Relaxed surfaces of Ti6O2N (P-31m)

Miller indices refer to the conventional cell with roughly a = 5.2 Å, c = 4.8 Å. A slab's termination, or an adsorbate's site, needn't be the most stable one. Unless it was free, the lattice is the bulk crystal's, which may come from another functional.

A (2-1-11) slab with CO added as an adsorbate (1 C, 8 N, 17 O and 48 Ti atoms), relaxed in r2SCAN with the first 43 atoms held:
74
Lattice="7.0078 0 0 -2.7106 13.7509 0 0 0 23.7461" pbc="T T F"
N -1.208 12.483 6.901
O -0.002 1.992 6.988
O 2.437 13.362 6.966
O 3.78 6.475 7.079
O -1.304 8.713 7.068
Ti -2.595 13.712 7.081
Ti 2.058 2.194 7.186
Ti 3.968 4.434 7.164
Ti -1.178 6.689 7.227
Ti 0.743 8.929 7.197
Ti 2.634 11.285 7.222
Ti -1.544 10.692 7.439
Ti 0.474 13.209 7.409
Ti 4.951 1.745 7.472
Ti -0.255 3.968 7.482
Ti 1.761 6.351 7.502
Ti 3.589 8.525 7.519
N 3.519 2.872 8.352
N 2.198 9.713 8.37
Ti 0.174 1.779 9.29
Ti 2.1 4.045 9.326
Ti -1.163 8.604 9.342
Ti 0.769 10.882 9.307
Ti 2.61 13.238 9.275
Ti 3.963 6.357 9.356
O 0.501 12.977 9.439
O 0.011 3.879 9.516
O 1.866 6.114 9.534
O -1.327 10.729 9.462
Ti 3.046 1.336 9.634
Ti -1.602 12.826 9.628
Ti 4.922 3.644 9.657
Ti -0.217 5.957 9.725
Ti 1.713 8.212 9.717
Ti 3.589 10.467 9.699
N 6.75 0.21 10.574
N 5.381 7.1 10.672
Ti 5.341 1.353 11.521
Ti -1.177 10.594 11.547
Ti 0.7 12.849 11.53
Ti 0.202 3.666 11.589
Ti 2.077 5.975 11.612
Ti 4.015 8.235 11.618
O 3.243 1.195 11.71
O 5.105 3.447 11.735
O 1.914 8.09 11.806
O 3.738 10.33 11.783
Ti 1.148 0.959 11.874
Ti 4.948 5.54 11.938
Ti 1.642 10.177 11.933
Ti 3.569 12.45 11.897
Ti 3.017 3.273 11.993
Ti -0.188 7.832 11.964
N 1.558 4.467 12.932
N 0.216 11.352 12.874
Ti 3.364 0.995 13.741
Ti 0.124 5.627 13.731
Ti -1.184 12.537 13.722
Ti 5.315 3.339 13.771
Ti 1.935 7.883 13.845
Ti 3.945 10.377 13.806
Ti 6.281 0.622 14.003
Ti -0.232 9.781 14.013
O 1.302 0.819 14.112
Ti 1.214 2.855 14.143
Ti 3.068 5.104 14.122
Ti 1.669 12.114 14.051
O 5.119 5.37 14.211
Ti 4.986 7.38 14.165
O 3.711 12.355 14.163
O -0.045 7.717 14.261
N 3.605 8.604 14.382
C 3.394 2.94 14.481
O 2.57 3.648 15.392

A (2-1-11) slab with CO added as an adsorbate (1 C, 8 N, 17 O and 48 Ti atoms), relaxed in r2SCAN with the first 43 atoms held:
74
Lattice="7.0078 0 0 -2.7106 13.7509 0 0 0 23.7461" pbc="T T F"
N -1.208 12.483 6.901
O -0.002 1.992 6.988
O 2.437 13.362 6.966
O 3.78 6.475 7.079
O -1.304 8.713 7.068
Ti -2.595 13.712 7.081
Ti 2.058 2.194 7.186
Ti 3.968 4.434 7.164
Ti -1.178 6.689 7.227
Ti 0.743 8.929 7.197
Ti 2.634 11.285 7.222
Ti -1.544 10.692 7.439
Ti 0.474 13.209 7.409
Ti 4.951 1.745 7.472
Ti -0.255 3.968 7.482
Ti 1.761 6.351 7.502
Ti 3.589 8.525 7.519
N 3.519 2.872 8.352
N 2.198 9.713 8.37
Ti 0.174 1.779 9.29
Ti 2.1 4.045 9.326
Ti -1.163 8.604 9.342
Ti 0.769 10.882 9.307
Ti 2.61 13.238 9.275
Ti 3.963 6.357 9.356
O 0.501 12.977 9.439
O 0.011 3.879 9.516
O 1.866 6.114 9.534
O -1.327 10.729 9.462
Ti 3.046 1.336 9.634
Ti -1.602 12.826 9.628
Ti 4.922 3.644 9.657
Ti -0.217 5.957 9.725
Ti 1.713 8.212 9.717
Ti 3.589 10.467 9.699
N 6.75 0.21 10.574
N 5.381 7.1 10.672
Ti 5.341 1.353 11.521
Ti -1.177 10.594 11.547
Ti 0.7 12.849 11.53
Ti 0.202 3.666 11.589
Ti 2.077 5.975 11.612
Ti 4.015 8.235 11.618
O 3.244 1.198 11.703
O 5.117 3.433 11.759
O 1.916 8.087 11.805
O 3.741 10.325 11.776
Ti 1.149 0.959 11.889
Ti 3.038 3.268 11.927
Ti 1.65 10.183 11.942
Ti 3.585 12.45 11.915
Ti 4.945 5.537 11.963
Ti -0.197 7.834 11.975
N 1.592 4.443 12.887
N 0.249 11.357 12.882
Ti 3.315 1.018 13.731
Ti -1.179 12.499 13.708
Ti 5.302 3.295 13.849
Ti 0.17 5.574 13.776
Ti 1.949 7.839 13.836
Ti 3.953 10.355 13.796
Ti -0.172 9.799 14.049
Ti 6.384 0.554 14.085
Ti 1.167 2.893 14.058
Ti 3.055 5.139 14.065
Ti 1.678 12.204 14.069
O 1.348 0.835 14.173
Ti 5.015 7.356 14.167
O 3.793 12.294 14.194
O 5.109 5.33 14.251
O -0.016 7.705 14.283
N 3.624 8.571 14.359
C 4.893 1.688 14.921
O 4.67 0.343 15.2

A (2-1-11) slab (8 N, 16 O and 48 Ti atoms), relaxed in r2SCAN with the first 43 atoms held:
72
Lattice="7.0078 0 0 -2.7106 13.7509 0 0 0 23.7461" pbc="T T F"
N -1.208 12.483 6.901
O -0.002 1.992 6.988
O 2.437 13.362 6.966
O 3.78 6.475 7.079
O -1.304 8.713 7.068
Ti -2.595 13.712 7.081
Ti 2.058 2.194 7.186
Ti 3.968 4.434 7.164
Ti -1.178 6.689 7.227
Ti 0.743 8.929 7.197
Ti 2.634 11.285 7.222
Ti -1.544 10.692 7.439
Ti 0.474 13.209 7.409
Ti 4.951 1.745 7.472
Ti -0.255 3.968 7.482
Ti 1.761 6.351 7.502
Ti 3.589 8.525 7.519
N 3.519 2.872 8.352
N 2.198 9.713 8.37
Ti 0.174 1.779 9.29
Ti 2.1 4.045 9.326
Ti -1.163 8.604 9.342
Ti 0.769 10.882 9.307
Ti 2.61 13.238 9.275
Ti 3.963 6.357 9.356
O 0.501 12.977 9.439
O 0.011 3.879 9.516
O 1.866 6.114 9.534
O -1.327 10.729 9.462
Ti 3.046 1.336 9.634
Ti -1.602 12.826 9.628
Ti 4.922 3.644 9.657
Ti -0.217 5.957 9.725
Ti 1.713 8.212 9.717
Ti 3.589 10.467 9.699
N 6.75 0.21 10.574
N 5.381 7.1 10.672
Ti 5.341 1.353 11.521
Ti -1.177 10.594 11.547
Ti 0.7 12.849 11.53
Ti 0.202 3.666 11.589
Ti 2.077 5.975 11.612
Ti 4.015 8.235 11.618
O 3.257 1.196 11.711
O 5.113 3.431 11.729
O 1.914 8.085 11.806
O 3.738 10.33 11.782
Ti 1.16 0.954 11.89
Ti 3.024 3.265 11.92
Ti 1.643 10.18 11.938
Ti 3.577 12.458 11.905
Ti 4.949 5.531 11.957
Ti -0.197 7.822 11.973
N 1.605 4.438 12.894
N 0.214 11.347 12.876
Ti 3.362 0.959 13.744
Ti -1.177 12.535 13.727
Ti 5.378 3.343 13.763
Ti 0.174 5.565 13.775
Ti 1.939 7.854 13.836
Ti 3.956 10.37 13.804
Ti 6.302 0.62 14.018
Ti -0.222 9.776 14.025
Ti 1.669 12.132 14.05
Ti 1.156 2.876 14.081
Ti 3.065 5.112 14.062
O 1.343 0.836 14.166
Ti 5.006 7.347 14.164
O 3.717 12.348 14.179
O 5.125 5.317 14.258
O -0.026 7.699 14.281
N 3.622 8.578 14.345

A (2-1-11) slab (8 N, 16 O and 48 Ti atoms), relaxed in HSE06+D4 with the first 43 atoms held:
72
Lattice="7.0078 0 0 -2.7106 13.7509 0 0 0 23.7461" pbc="T T F"
N -1.208 12.483 6.901
O -0.002 1.992 6.988
O 2.437 13.362 6.966
O 3.78 6.475 7.079
O -1.304 8.713 7.068
Ti -2.595 13.712 7.081
Ti 2.058 2.194 7.186
Ti 3.968 4.434 7.164
Ti -1.178 6.689 7.227
Ti 0.743 8.929 7.197
Ti 2.634 11.285 7.222
Ti -1.544 10.692 7.439
Ti 0.474 13.209 7.409
Ti 4.951 1.745 7.472
Ti -0.255 3.968 7.482
Ti 1.761 6.351 7.502
Ti 3.589 8.525 7.519
N 3.519 2.872 8.352
N 2.198 9.713 8.37
Ti 0.174 1.779 9.29
Ti 2.1 4.045 9.326
Ti -1.163 8.604 9.342
Ti 0.769 10.882 9.307
Ti 2.61 13.238 9.275
Ti 3.963 6.357 9.356
O 0.501 12.977 9.439
O 0.011 3.879 9.516
O 1.866 6.114 9.534
O -1.327 10.729 9.462
Ti 3.046 1.336 9.634
Ti -1.602 12.826 9.628
Ti 4.922 3.644 9.657
Ti -0.217 5.957 9.725
Ti 1.713 8.212 9.717
Ti 3.589 10.467 9.699
N 6.75 0.21 10.574
N 5.381 7.1 10.672
Ti 5.341 1.353 11.521
Ti -1.177 10.594 11.547
Ti 0.7 12.849 11.53
Ti 0.202 3.666 11.589
Ti 2.077 5.975 11.612
Ti 4.015 8.235 11.618
O 3.255 1.202 11.697
O 5.105 3.428 11.716
O 1.904 8.091 11.782
O 3.731 10.342 11.756
Ti 1.153 0.963 11.864
Ti 3.012 3.271 11.895
Ti 4.938 5.528 11.921
Ti -0.2 7.833 11.932
Ti 1.631 10.191 11.905
Ti 3.567 12.465 11.871
N 1.605 4.443 12.879
N 0.209 11.345 12.855
Ti 3.351 0.923 13.713
Ti 5.422 3.35 13.733
Ti 0.165 5.569 13.715
Ti -1.182 12.537 13.671
Ti 1.939 7.831 13.788
Ti 3.968 10.386 13.751
Ti 6.294 0.614 13.983
Ti 1.106 2.878 14.035
Ti 3.062 5.145 14.009
Ti -0.231 9.778 13.979
Ti 1.656 12.158 14.007
O 1.333 0.843 14.104
Ti 5.009 7.35 14.117
O 3.698 12.347 14.121
O 5.118 5.315 14.194
O -0.018 7.715 14.227
N 3.638 8.573 14.172

A (2-1-11) slab with CO added as an adsorbate (1 C, 8 N, 17 O and 48 Ti atoms), relaxed in HSE06+D4 with the first 43 atoms held:
74
Lattice="7.0078 0 0 -2.7106 13.7509 0 0 0 23.7461" pbc="T T F"
N -1.208 12.483 6.901
O -0.002 1.992 6.988
O 2.437 13.362 6.966
O 3.78 6.475 7.079
O -1.304 8.713 7.068
Ti -2.595 13.712 7.081
Ti 2.058 2.194 7.186
Ti 3.968 4.434 7.164
Ti -1.178 6.689 7.227
Ti 0.743 8.929 7.197
Ti 2.634 11.285 7.222
Ti -1.544 10.692 7.439
Ti 0.474 13.209 7.409
Ti 4.951 1.745 7.472
Ti -0.255 3.968 7.482
Ti 1.761 6.351 7.502
Ti 3.589 8.525 7.519
N 3.519 2.872 8.352
N 2.198 9.713 8.37
Ti 0.174 1.779 9.29
Ti 2.1 4.045 9.326
Ti -1.163 8.604 9.342
Ti 0.769 10.882 9.307
Ti 2.61 13.238 9.275
Ti 3.963 6.357 9.356
O 0.501 12.977 9.439
O 0.011 3.879 9.516
O 1.866 6.114 9.534
O -1.327 10.729 9.462
Ti 3.046 1.336 9.634
Ti -1.602 12.826 9.628
Ti 4.922 3.644 9.657
Ti -0.217 5.957 9.725
Ti 1.713 8.212 9.717
Ti 3.589 10.467 9.699
N 6.75 0.21 10.574
N 5.381 7.1 10.672
Ti 5.341 1.353 11.521
Ti -1.177 10.594 11.547
Ti 0.7 12.849 11.53
Ti 0.202 3.666 11.589
Ti 2.077 5.975 11.612
Ti 4.015 8.235 11.618
O 3.233 1.2 11.693
O 5.1 3.45 11.719
Ti 1.139 0.978 11.84
O 1.906 8.101 11.779
O 3.73 10.341 11.757
Ti 4.929 5.539 11.903
Ti -0.187 7.832 11.928
Ti 1.627 10.193 11.895
Ti 3.56 12.456 11.864
Ti 3.01 3.282 11.962
N 0.215 11.351 12.85
N 1.562 4.479 12.907
Ti 3.364 0.991 13.709
Ti 5.327 3.324 13.746
Ti 0.109 5.617 13.67
Ti -1.184 12.536 13.663
Ti 1.918 7.867 13.794
Ti 3.955 10.395 13.755
Ti 6.276 0.627 13.973
O 1.302 0.823 14.031
Ti -0.239 9.79 13.968
Ti 1.662 12.148 14.004
Ti 1.185 2.865 14.096
Ti 3.071 5.079 14.081
O 5.107 5.364 14.141
Ti 5.004 7.373 14.094
N 3.623 8.581 14.148
O 3.7 12.365 14.104
O -0.047 7.736 14.212
C 3.386 2.943 14.407
O 2.559 3.631 15.323

A (2-1-11) slab with H added as an adsorbate (1 H, 8 N, 16 O and 48 Ti atoms), relaxed in r2SCAN with the first 37 atoms held:
73
Lattice="7.0078 0 0 -2.7106 13.7509 0 0 0 23.7461" pbc="T T F"
N -1.208 12.483 6.901
O -0.002 1.992 6.988
O 2.437 13.362 6.966
O 3.78 6.475 7.079
O -1.304 8.713 7.068
Ti -2.595 13.712 7.081
Ti 2.058 2.194 7.186
Ti 3.968 4.434 7.164
Ti -1.178 6.689 7.227
Ti 0.743 8.929 7.197
Ti 2.634 11.285 7.222
Ti -1.544 10.692 7.439
Ti 0.474 13.209 7.409
Ti 4.951 1.745 7.472
Ti -0.255 3.968 7.482
Ti 1.761 6.351 7.502
Ti 3.589 8.525 7.519
N 3.519 2.872 8.352
N 2.198 9.713 8.37
Ti 0.174 1.779 9.29
Ti 2.1 4.045 9.326
Ti -1.163 8.604 9.342
Ti 0.769 10.882 9.307
Ti 2.61 13.238 9.275
Ti 3.963 6.357 9.356
O 0.501 12.977 9.439
O 0.011 3.879 9.516
O 1.866 6.114 9.534
O -1.327 10.729 9.462
Ti 3.046 1.336 9.634
Ti -1.602 12.826 9.628
Ti 4.922 3.644 9.657
Ti -0.217 5.957 9.725
Ti 1.713 8.212 9.717
Ti 3.589 10.467 9.699
N 6.75 0.21 10.574
N 5.381 7.1 10.672
Ti 5.345 1.35 11.529
Ti -1.18 10.591 11.544
Ti 0.699 12.845 11.527
Ti 0.212 3.669 11.583
Ti 2.079 5.973 11.615
Ti 4.014 8.235 11.611
O 3.258 1.194 11.709
O 5.117 3.436 11.728
O 1.914 8.083 11.804
O 3.736 10.331 11.783
Ti 1.157 0.951 11.901
Ti 3.034 3.267 11.915
Ti 1.642 10.174 11.936
Ti 3.568 12.457 11.908
Ti 4.954 5.536 11.955
Ti -0.195 7.822 11.97
N 1.613 4.429 12.903
N 0.212 11.34 12.871
Ti 3.357 0.944 13.736
Ti 5.389 3.339 13.746
Ti -1.176 12.527 13.721
Ti 0.18 5.564 13.777
Ti 1.936 7.855 13.836
Ti 3.95 10.363 13.806
Ti -0.227 9.772 14.023
Ti 6.309 0.597 14.066
Ti 1.16 2.881 14.086
Ti 3.076 5.104 14.073
Ti 1.659 12.126 14.052
O 1.362 0.817 14.165
Ti 5.003 7.345 14.16
O 3.707 12.345 14.168
O 5.127 5.315 14.25
O -0.027 7.694 14.284
N 3.619 8.575 14.359
H 6.46 2.323 14.937

A (2-1-11) slab with H added as an adsorbate (1 H, 8 N, 16 O and 48 Ti atoms), relaxed in r2SCAN with the first 37 atoms held:
73
Lattice="7.0078 0 0 -2.7106 13.7509 0 0 0 23.7461" pbc="T T F"
N -1.208 12.483 6.901
O -0.002 1.992 6.988
O 2.437 13.362 6.966
O 3.78 6.475 7.079
O -1.304 8.713 7.068
Ti -2.595 13.712 7.081
Ti 2.058 2.194 7.186
Ti 3.968 4.434 7.164
Ti -1.178 6.689 7.227
Ti 0.743 8.929 7.197
Ti 2.634 11.285 7.222
Ti -1.544 10.692 7.439
Ti 0.474 13.209 7.409
Ti 4.951 1.745 7.472
Ti -0.255 3.968 7.482
Ti 1.761 6.351 7.502
Ti 3.589 8.525 7.519
N 3.519 2.872 8.352
N 2.198 9.713 8.37
Ti 0.174 1.779 9.29
Ti 2.1 4.045 9.326
Ti -1.163 8.604 9.342
Ti 0.769 10.882 9.307
Ti 2.61 13.238 9.275
Ti 3.963 6.357 9.356
O 0.501 12.977 9.439
O 0.011 3.879 9.516
O 1.866 6.114 9.534
O -1.327 10.729 9.462
Ti 3.046 1.336 9.634
Ti -1.602 12.826 9.628
Ti 4.922 3.644 9.657
Ti -0.217 5.957 9.725
Ti 1.713 8.212 9.717
Ti 3.589 10.467 9.699
N 6.75 0.21 10.574
N 5.381 7.1 10.672
Ti 5.336 1.359 11.513
Ti -1.177 10.595 11.546
Ti 0.702 12.848 11.527
Ti 0.209 3.662 11.584
Ti 2.08 5.972 11.609
Ti 4.016 8.234 11.627
O 3.25 1.183 11.722
O 5.128 3.439 11.738
O 1.913 8.081 11.807
O 3.738 10.333 11.783
Ti 1.154 0.96 11.895
Ti 3.038 3.258 11.907
Ti 1.641 10.176 11.931
Ti 3.572 12.457 11.906
Ti 4.95 5.532 11.957
Ti -0.195 7.818 11.973
N 1.611 4.434 12.889
N 0.216 11.346 12.876
Ti -1.173 12.539 13.728
Ti 3.418 0.982 13.766
Ti 5.371 3.292 13.783
Ti 0.174 5.554 13.777
Ti 1.938 7.839 13.836
Ti 3.966 10.375 13.803
Ti -0.223 9.77 14.023
Ti 1.674 12.12 14.043
Ti 6.282 0.632 14.061
O 1.351 0.835 14.146
Ti 1.178 2.869 14.065
Ti 3.076 5.107 14.056
O 5.131 5.294 14.238
Ti 5.002 7.336 14.157
O 3.718 12.357 14.181
O -0.028 7.692 14.28
N 3.624 8.577 14.304
H 4.915 1.699 14.85

A (2-1-11) slab with N added as an adsorbate (9 N, 16 O and 48 Ti atoms), relaxed in r2SCAN with the first 37 atoms held:
73
Lattice="7.0078 0 0 -2.7106 13.7509 0 0 0 23.7461" pbc="T T F"
N -1.208 12.483 6.901
O -0.002 1.992 6.988
O 2.437 13.362 6.966
O 3.78 6.475 7.079
O -1.304 8.713 7.068
Ti -2.595 13.712 7.081
Ti 2.058 2.194 7.186
Ti 3.968 4.434 7.164
Ti -1.178 6.689 7.227
Ti 0.743 8.929 7.197
Ti 2.634 11.285 7.222
Ti -1.544 10.692 7.439
Ti 0.474 13.209 7.409
Ti 4.951 1.745 7.472
Ti -0.255 3.968 7.482
Ti 1.761 6.351 7.502
Ti 3.589 8.525 7.519
N 3.519 2.872 8.352
N 2.198 9.713 8.37
Ti 0.174 1.779 9.29
Ti 2.1 4.045 9.326
Ti -1.163 8.604 9.342
Ti 0.769 10.882 9.307
Ti 2.61 13.238 9.275
Ti 3.963 6.357 9.356
O 0.501 12.977 9.439
O 0.011 3.879 9.516
O 1.866 6.114 9.534
O -1.327 10.729 9.462
Ti 3.046 1.336 9.634
Ti -1.602 12.826 9.628
Ti 4.922 3.644 9.657
Ti -0.217 5.957 9.725
Ti 1.713 8.212 9.717
Ti 3.589 10.467 9.699
N 6.75 0.21 10.574
N 5.381 7.1 10.672
Ti 5.352 1.344 11.526
Ti -1.175 10.593 11.545
Ti 0.704 12.849 11.527
Ti 0.183 3.668 11.594
Ti 2.07 5.988 11.615
Ti 4.014 8.24 11.618
O 3.257 1.199 11.718
O 5.1 3.43 11.743
O 1.914 8.093 11.806
O 3.739 10.332 11.784
Ti 1.154 0.963 11.878
Ti 3.019 3.27 11.932
Ti 1.641 10.179 11.933
Ti 3.58 12.45 11.899
Ti 4.935 5.539 11.951
Ti -0.194 7.821 11.972
N 1.544 4.482 12.878
N 0.221 11.355 12.878
Ti -1.173 12.548 13.72
Ti 3.375 1.043 13.756
Ti 5.264 3.328 13.788
Ti 0.144 5.579 13.803
Ti 1.918 7.874 13.839
Ti 3.951 10.378 13.808
Ti 6.312 0.638 14
Ti -0.228 9.783 14.019
Ti 1.683 12.128 14.04
O 1.325 0.833 14.136
Ti 1.258 2.872 14.077
Ti 3.07 5.049 14.075
N 3.314 3.018 14.209
O 5.123 5.351 14.245
Ti 4.989 7.357 14.157
O 3.718 12.365 14.165
O -0.049 7.709 14.276
N 3.6 8.588 14.333

A (2-1-11) slab with CO added as an adsorbate (1 C, 8 N, 17 O and 48 Ti atoms), relaxed in r2SCAN with the first 37 atoms held:
74
Lattice="7.0078 0 0 -2.7106 13.7509 0 0 0 23.7461" pbc="T T F"
N -1.208 12.483 6.901
O -0.002 1.992 6.988
O 2.437 13.362 6.966
O 3.78 6.475 7.079
O -1.304 8.713 7.068
Ti -2.595 13.712 7.081
Ti 2.058 2.194 7.186
Ti 3.968 4.434 7.164
Ti -1.178 6.689 7.227
Ti 0.743 8.929 7.197
Ti 2.634 11.285 7.222
Ti -1.544 10.692 7.439
Ti 0.474 13.209 7.409
Ti 4.951 1.745 7.472
Ti -0.255 3.968 7.482
Ti 1.761 6.351 7.502
Ti 3.589 8.525 7.519
N 3.519 2.872 8.352
N 2.198 9.713 8.37
Ti 0.174 1.779 9.29
Ti 2.1 4.045 9.326
Ti -1.163 8.604 9.342
Ti 0.769 10.882 9.307
Ti 2.61 13.238 9.275
Ti 3.963 6.357 9.356
O 0.501 12.977 9.439
O 0.011 3.879 9.516
O 1.866 6.114 9.534
O -1.327 10.729 9.462
Ti 3.046 1.336 9.634
Ti -1.602 12.826 9.628
Ti 4.922 3.644 9.657
Ti -0.217 5.957 9.725
Ti 1.713 8.212 9.717
Ti 3.589 10.467 9.699
N 6.75 0.21 10.574
N 5.381 7.1 10.672
Ti 5.352 1.353 11.496
Ti 0.707 12.856 11.523
Ti 0.182 3.68 11.587
Ti 2.069 5.977 11.609
Ti 4.011 8.231 11.591
Ti -1.161 10.578 11.552
O 3.248 1.203 11.7
O 5.107 3.434 11.758
O 1.915 8.087 11.806
O 3.751 10.321 11.775
Ti 1.151 0.961 11.886
Ti 3.03 3.273 11.923
Ti 1.66 10.18 11.944
Ti 3.591 12.447 11.915
Ti 4.939 5.541 11.964
Ti -0.2 7.836 11.978
N 1.583 4.446 12.883
N 0.258 11.359 12.878
Ti 3.315 1.018 13.725
Ti -1.174 12.497 13.701
Ti 5.296 3.299 13.845
Ti 0.165 5.578 13.777
Ti 1.957 7.845 13.84
Ti 3.955 10.341 13.798
Ti 6.389 0.549 14.077
Ti 1.162 2.895 14.053
Ti 3.048 5.144 14.061
Ti -0.164 9.803 14.052
Ti 1.684 12.203 14.065
O 1.351 0.835 14.169
Ti 5.012 7.365 14.173
O 3.801 12.287 14.19
O 5.103 5.337 14.25
O -0.014 7.707 14.281
N 3.622 8.572 14.414
C 4.897 1.685 14.907
O 4.673 0.34 15.191

A (2-1-11) slab with F added as an adsorbate (1 F, 8 N, 16 O and 48 Ti atoms), relaxed in r2SCAN with the first 37 atoms held:
73
Lattice="7.0078 0 0 -2.7106 13.7509 0 0 0 23.7461" pbc="T T F"
N -1.208 12.483 6.901
O -0.002 1.992 6.988
O 2.437 13.362 6.966
O 3.78 6.475 7.079
O -1.304 8.713 7.068
Ti -2.595 13.712 7.081
Ti 2.058 2.194 7.186
Ti 3.968 4.434 7.164
Ti -1.178 6.689 7.227
Ti 0.743 8.929 7.197
Ti 2.634 11.285 7.222
Ti -1.544 10.692 7.439
Ti 0.474 13.209 7.409
Ti 4.951 1.745 7.472
Ti -0.255 3.968 7.482
Ti 1.761 6.351 7.502
Ti 3.589 8.525 7.519
N 3.519 2.872 8.352
N 2.198 9.713 8.37
Ti 0.174 1.779 9.29
Ti 2.1 4.045 9.326
Ti -1.163 8.604 9.342
Ti 0.769 10.882 9.307
Ti 2.61 13.238 9.275
Ti 3.963 6.357 9.356
O 0.501 12.977 9.439
O 0.011 3.879 9.516
O 1.866 6.114 9.534
O -1.327 10.729 9.462
Ti 3.046 1.336 9.634
Ti -1.602 12.826 9.628
Ti 4.922 3.644 9.657
Ti -0.217 5.957 9.725
Ti 1.713 8.212 9.717
Ti 3.589 10.467 9.699
N 6.75 0.21 10.574
N 5.381 7.1 10.672
Ti 5.348 1.347 11.541
Ti -1.18 10.587 11.542
Ti 0.697 12.844 11.525
Ti 0.205 3.672 11.588
Ti 2.085 5.976 11.609
Ti 4.014 8.236 11.599
O 3.26 1.195 11.703
O 5.111 3.436 11.728
O 1.917 8.083 11.802
O 3.737 10.329 11.783
Ti 1.149 0.953 11.918
Ti 3.032 3.265 11.921
Ti 1.646 10.173 11.936
Ti 3.574 12.451 11.904
Ti 4.954 5.54 11.955
Ti -0.192 7.825 11.968
N 1.618 4.429 12.894
N 0.215 11.336 12.866
Ti 3.334 0.927 13.72
Ti 5.391 3.36 13.738
Ti -1.173 12.517 13.718
Ti 0.195 5.587 13.755
Ti 1.946 7.862 13.834
Ti 3.951 10.355 13.807
Ti -0.221 9.771 14.022
Ti 1.663 12.132 14.044
Ti 6.295 0.572 14.08
Ti 1.181 2.898 14.097
Ti 3.077 5.109 14.074
O 1.375 0.802 14.17
Ti 5.005 7.351 14.164
O 3.713 12.34 14.165
O 5.139 5.318 14.252
O -0.022 7.695 14.277
N 3.621 8.576 14.39
F 6.46 2.298 15.172

A (2-1-11) slab with F added as an adsorbate (1 F, 8 N, 16 O and 48 Ti atoms), relaxed in r2SCAN with the first 37 atoms held:
73
Lattice="7.0078 0 0 -2.7106 13.7509 0 0 0 23.7461" pbc="T T F"
N -1.208 12.483 6.901
O -0.002 1.992 6.988
O 2.437 13.362 6.966
O 3.78 6.475 7.079
O -1.304 8.713 7.068
Ti -2.595 13.712 7.081
Ti 2.058 2.194 7.186
Ti 3.968 4.434 7.164
Ti -1.178 6.689 7.227
Ti 0.743 8.929 7.197
Ti 2.634 11.285 7.222
Ti -1.544 10.692 7.439
Ti 0.474 13.209 7.409
Ti 4.951 1.745 7.472
Ti -0.255 3.968 7.482
Ti 1.761 6.351 7.502
Ti 3.589 8.525 7.519
N 3.519 2.872 8.352
N 2.198 9.713 8.37
Ti 0.174 1.779 9.29
Ti 2.1 4.045 9.326
Ti -1.163 8.604 9.342
Ti 0.769 10.882 9.307
Ti 2.61 13.238 9.275
Ti 3.963 6.357 9.356
O 0.501 12.977 9.439
O 0.011 3.879 9.516
O 1.866 6.114 9.534
O -1.327 10.729 9.462
Ti 3.046 1.336 9.634
Ti -1.602 12.826 9.628
Ti 4.922 3.644 9.657
Ti -0.217 5.957 9.725
Ti 1.713 8.212 9.717
Ti 3.589 10.467 9.699
N 6.75 0.21 10.574
N 5.381 7.1 10.672
Ti 5.337 1.354 11.512
Ti -1.186 10.597 11.543
Ti 0.694 12.843 11.527
Ti 0.214 3.663 11.591
Ti 2.091 5.978 11.618
Ti 4.011 8.24 11.596
O 3.258 1.199 11.705
O 5.11 3.43 11.72
O 1.914 8.092 11.802
O 3.73 10.336 11.783
Ti 1.155 0.955 11.889
Ti 4.953 5.531 11.945
Ti 1.638 10.177 11.942
Ti 3.57 12.461 11.904
Ti 3.02 3.274 11.954
Ti -0.194 7.823 11.971
N 1.59 4.454 12.923
N 0.204 11.343 12.876
Ti 3.345 0.921 13.72
Ti 5.405 3.353 13.731
Ti 0.133 5.619 13.696
Ti -1.187 12.535 13.722
Ti 1.949 7.881 13.842
Ti 3.941 10.375 13.807
Ti 6.291 0.633 14.015
Ti -0.241 9.766 14.014
O 1.328 0.849 14.15
Ti 3.051 5.087 14.144
Ti 1.656 12.13 14.055
Ti 1.192 2.889 14.157
O 5.106 5.313 14.245
Ti 4.964 7.346 14.166
O 3.705 12.357 14.174
O -0.045 7.7 14.271
N 3.614 8.608 14.415
F 2.077 4.024 15.555
